Relaxed structures: Pm-3m SrTiO3(100) on I41/a SrMoO4(001)

2 cells of SrTiO3(100) on 1 of SrMoO4(001), with [01-1] along [100]; the film is strained by −2.3% and −2.3% in the plane and +1.7% along its normal. The learned potential PET-MAD placed the film on the substrate, for up to three pairs of terminations. DFT then relaxed up to 6 Å on each side of the interface, with the rest of the substrate held and the rest of the film rigid, and the same atoms of each slab alone.

The interface (7 Mo, 58 O, 17 Sr and 10 Ti atoms), relaxed in r2SCAN+rVV10:
92
Lattice="5.3917 0 0 0 5.3917 0 0 0 53.76" pbc="T T F"
O 4.553 1.185 7.129
O 0.833 4.214 7.126
Mo 5.388 0.002 8.115
Sr 2.691 2.696 8.096
O 1.288 0.849 9.036
O 4.1 4.542 9.035
O 4.12 1.903 10.054
O 1.27 3.488 10.055
Sr 2.694 0 11.022
Mo 5.391 2.695 11.013
O 0.76 1.437 12.001
O 4.63 3.954 12.001
O 3.457 1.424 13.023
O 1.934 3.968 13.023
Sr 0 0 14.003
Mo 2.696 2.696 14.003
O 1.424 1.934 14.983
O 3.968 3.457 14.983
O 3.968 0.761 15.996
O 1.424 4.63 15.996
Mo 2.696 0 16.976
Sr 0 2.696 16.976
O 1.934 1.272 17.956
O 3.457 4.12 17.956
O 4.63 1.272 18.969
O 0.761 4.12 18.969
Mo 0 0 19.949
Sr 2.696 2.696 19.949
O 1.272 0.761 20.929
O 4.12 4.63 20.929
O 1.245 3.465 21.95
O 4.143 1.927 21.951
Sr 2.695 0.001 22.904
Mo 5.39 2.697 22.949
O 0.81 1.444 23.917
O 4.574 3.946 23.918
O 1.833 3.969 24.842
O 3.546 1.419 24.857
Mo 2.686 2.697 25.75
Sr 5.389 5.39 25.949
O 1.515 1.865 26.771
O 3.844 3.544 26.773
O 5.35 0.014 28.428
O 2.652 5.389 28.825
Ti 1.347 1.376 28.906
Ti 4.035 4.056 28.9
O 5.369 2.708 29.014
O 2.675 2.7 29.089
Sr 1.336 4.049 30.749
O 1.246 1.197 30.806
Sr 4.008 1.383 30.758
O 4.116 4.223 30.802
O 2.544 2.851 32.695
O 2.851 0.17 32.819
Ti 1.322 1.345 32.794
O 5.231 2.549 32.765
Ti 4.038 4.077 32.794
O 0.163 5.231 32.866
O 1.343 1.357 34.763
Sr 4.039 1.357 34.763
Sr 1.343 4.053 34.763
O 4.039 4.053 34.763
O 2.691 0.009 36.747
O 5.387 0.009 36.747
Ti 1.343 1.357 36.747
O 2.691 2.705 36.747
O 5.387 2.705 36.747
Ti 4.039 4.053 36.747
O 1.343 1.357 38.73
Sr 4.039 1.357 38.73
Sr 1.343 4.053 38.73
O 4.039 4.053 38.73
O 2.691 0.009 40.714
O 5.387 0.009 40.714
Ti 1.343 1.357 40.714
O 2.691 2.705 40.714
O 5.387 2.705 40.714
Ti 4.039 4.053 40.714
Sr 4.042 1.359 42.646
Sr 1.346 4.055 42.646
O 1.343 1.355 42.678
O 4.039 4.051 42.678
O 2.69 0.005 44.669
O 5.388 0.006 44.67
Ti 1.347 1.358 44.71
O 2.692 2.702 44.67
O 5.386 2.701 44.669
Ti 4.043 4.054 44.71
Sr 4.043 1.36 46.469
Sr 1.347 4.055 46.469
O 1.343 1.354 46.646
O 4.039 4.05 46.646

The strained slab of Pm-3m SrTiO3(100) alone (30 O, 10 Sr and 10 Ti atoms), relaxed in r2SCAN+rVV10:
50
Lattice="5.3917 0 0 0 5.3917 0 0 0 32" pbc="T T F"
O 5.369 0.028 7.101
O 0.017 2.726 7.102
O 2.713 2.684 7.1
O 2.673 5.383 7.103
Ti 1.331 1.361 7.202
Ti 4.027 4.056 7.202
Sr 4.032 1.359 8.953
Sr 1.336 4.055 8.953
O 1.338 1.36 9.071
O 4.035 4.054 9.071
O 2.87 0.197 11.051
Ti 1.335 1.356 11.069
O 5.196 2.523 11.052
O 2.5 2.893 11.051
Ti 4.03 4.052 11.069
O 0.175 5.218 11.051
O 1.336 1.359 13.029
Sr 4.032 1.359 13.029
Sr 1.336 4.055 13.029
O 4.032 4.055 13.029
O 2.684 0.011 15.013
O 5.38 0.011 15.013
Ti 1.336 1.359 15.013
O 2.684 2.707 15.013
O 5.38 2.707 15.013
Ti 4.032 4.055 15.013
O 1.336 1.359 16.997
Sr 4.032 1.359 16.997
Sr 1.336 4.055 16.997
O 4.032 4.055 16.997
O 2.684 0.011 18.98
O 5.38 0.011 18.98
Ti 1.336 1.359 18.98
O 2.684 2.707 18.98
O 5.38 2.707 18.98
Ti 4.032 4.055 18.98
O 1.336 1.358 20.945
Sr 4.035 1.362 20.913
Sr 1.339 4.058 20.913
O 4.032 4.053 20.945
O 2.683 0.008 22.936
O 5.381 0.009 22.936
O 2.685 2.705 22.936
O 5.379 2.704 22.936
Ti 1.34 1.361 22.977
Ti 4.036 4.056 22.977
Sr 4.036 1.362 24.736
Sr 1.34 4.058 24.736
O 1.336 1.357 24.913
O 4.032 4.052 24.913

The interface (7 Mo, 58 O, 17 Sr and 10 Ti atoms), relaxed in r2SCAN+rVV10:
92
Lattice="5.3917 0 0 0 5.3917 0 0 0 53.76" pbc="T T F"
O 4.553 1.185 7.009
O 0.833 4.214 7.006
Mo 5.388 0.002 7.995
Sr 2.691 2.696 7.976
O 1.288 0.849 8.916
O 4.1 4.542 8.915
O 4.12 1.903 9.934
O 1.27 3.488 9.935
Sr 2.694 0 10.902
Mo 5.391 2.695 10.893
O 0.76 1.437 11.881
O 4.63 3.954 11.881
O 3.457 1.424 12.903
O 1.934 3.968 12.903
Sr 0 0 13.883
Mo 2.696 2.696 13.883
O 1.424 1.934 14.863
O 3.968 3.457 14.863
O 3.968 0.761 15.876
O 1.424 4.63 15.876
Mo 2.696 0 16.856
Sr 0 2.696 16.856
O 1.934 1.272 17.836
O 3.457 4.12 17.836
O 4.63 1.272 18.849
O 0.761 4.12 18.849
Mo 0 0 19.829
Sr 2.696 2.696 19.829
O 1.272 0.761 20.809
O 4.12 4.63 20.809
O 4.146 1.944 21.829
O 1.253 3.454 21.878
Sr 2.652 0.018 22.806
Mo 5.357 2.729 22.861
O 4.612 4.061 23.782
O 0.805 1.524 23.871
O 3.57 1.552 24.559
O 1.887 4.096 24.994
Mo 2.79 2.709 25.665
Sr 5.309 0.161 25.908
O 4.157 3.349 26.581
O 1.781 1.661 26.658
O 4.882 0.585 28.695
O 2.103 3.506 28.88
Sr 2.155 0.688 28.991
Sr 4.838 3.35 28.992
O 3.404 1.927 30.75
Ti 4.851 0.67 30.793
O 0.695 2.139 30.792
Ti 2.143 3.396 30.755
O 3.632 4.62 30.839
O 0.923 4.868 30.877
Sr 2.154 0.702 32.83
O 4.83 0.72 32.781
O 2.157 3.371 32.804
Sr 4.848 3.388 32.83
Ti 4.846 0.697 34.767
O 0.802 2.045 34.767
O 3.498 2.045 34.767
Ti 2.15 3.393 34.767
O 0.802 4.741 34.767
O 3.498 4.741 34.767
Sr 2.15 0.697 36.751
O 4.846 0.697 36.751
O 2.15 3.393 36.751
Sr 4.846 3.393 36.751
Ti 4.846 0.697 38.735
O 0.802 2.045 38.735
O 3.498 2.045 38.735
Ti 2.15 3.393 38.735
O 0.802 4.741 38.735
O 3.498 4.741 38.735
Sr 2.15 0.697 40.718
O 4.846 0.697 40.718
O 2.15 3.393 40.718
Sr 4.846 3.393 40.718
Ti 4.838 0.697 42.669
O 0.81 2.041 42.69
O 3.504 2.046 42.688
Ti 2.142 3.393 42.669
O 0.808 4.742 42.688
O 3.506 4.737 42.69
O 4.849 0.696 44.663
O 2.153 3.392 44.663
Sr 2.149 0.7 44.753
Sr 4.845 3.396 44.753
Ti 4.846 0.699 46.526
Ti 2.15 3.394 46.526
O 0.807 2.043 46.638
O 3.502 2.043 46.633
O 0.806 4.739 46.633
O 3.503 4.739 46.638

The strained slab of Pm-3m SrTiO3(100) alone (30 O, 10 Sr and 10 Ti atoms), relaxed in r2SCAN+rVV10:
50
Lattice="5.3917 0 0 0 5.3917 0 0 0 32" pbc="T T F"
O 4.794 0.745 7.089
O 2.099 3.44 7.089
Sr 2.097 0.746 7.227
Sr 4.793 3.441 7.226
Ti 4.793 0.745 9.033
Ti 2.098 3.442 9.033
O 3.263 1.908 9.072
O 0.567 2.277 9.071
O 3.632 4.603 9.072
O 0.936 4.973 9.072
Sr 2.098 0.745 11.103
O 4.795 0.745 11.056
O 2.098 3.441 11.056
Sr 4.794 3.441 11.103
Ti 4.794 0.745 13.034
O 0.75 2.093 13.034
O 3.446 2.093 13.034
Ti 2.098 3.441 13.034
O 0.75 4.789 13.034
O 3.446 4.789 13.034
Sr 2.098 0.745 15.018
O 4.794 0.745 15.018
O 2.098 3.441 15.018
Sr 4.794 3.441 15.018
Ti 4.794 0.745 17.001
O 0.75 2.093 17.001
O 3.446 2.093 17.001
Ti 2.098 3.441 17.001
O 0.75 4.789 17.001
O 3.446 4.789 17.001
Sr 2.098 0.745 18.985
O 4.794 0.745 18.985
O 2.098 3.441 18.985
Sr 4.794 3.441 18.985
Ti 4.786 0.745 20.935
Ti 2.091 3.441 20.935
O 0.758 2.089 20.957
O 3.452 2.094 20.955
O 0.756 4.79 20.955
O 3.454 4.785 20.957
O 4.797 0.744 22.93
O 2.101 3.44 22.93
Sr 2.098 0.748 23.02
Sr 4.793 3.443 23.02
Ti 4.794 0.746 24.793
Ti 2.098 3.442 24.793
O 0.756 2.091 24.905
O 3.451 2.091 24.9
O 0.755 4.787 24.9
O 3.452 4.787 24.905
